Relaxed crystal structures

LaC8 (P6/mmm), relaxed in r2SCAN:
{"group": "P6/mmm", "cell": {"a": 4.983, "c": 4.711}, "sites": [["La", "1a", 0, 0, 0], ["C", "6m", 0.1676, 0.3352, 0.5], ["C", "2d", "1/3", "2/3", 0.5]]}

LaC8 (Fmmm), relaxed in r2SCAN:
{"group": "Fmmm", "cell": {"a": 4.987, "b": 8.622, "c": 9.289}, "sites": [["La", "4a", 0, 0, 0], ["C", "16m", 0, 0.1673, 0.2569], ["C", "16k", 0.25, 0.0838, 0.25]]}

BaC8 (P6/mmm), relaxed in r2SCAN:
{"group": "P6/mmm", "cell": {"a": 4.969, "c": 5.262}, "sites": [["Ba", "1a", 0, 0, 0], ["C", "6m", 0.1669, 0.3338, 0.5], ["C", "2d", "1/3", "2/3", 0.5]]}

LaC6 (P6/mmm), relaxed in PBEsol:
{"group": "P6/mmm", "cell": {"a": 4.316, "c": 4.792}, "sites": [["La", "1a", 0, 0, 0], ["C", "6k", 0.3327, 0, 0.5]]}

BaC6 (P6/mmm), relaxed in PBEsol:
{"group": "P6/mmm", "cell": {"a": 4.313, "c": 5.269}, "sites": [["Ba", "1a", 0, 0, 0], ["C", "6k", 0.3329, 0, 0.5]]}

AcC6 (P6/mmm), relaxed in PBEsol:
{"group": "P6/mmm", "cell": {"a": 4.315, "c": 5.065}, "sites": [["Ac", "1a", 0, 0, 0], ["C", "6k", 0.3326, 0, 0.5]]}

AcC6 (P6/mmm), relaxed in r2SCAN:
{"group": "P6/mmm", "cell": {"a": 4.313, "c": 5.173}, "sites": [["Ac", "1a", 0, 0, 0], ["C", "6k", 0.3326, 0, 0.5]]}
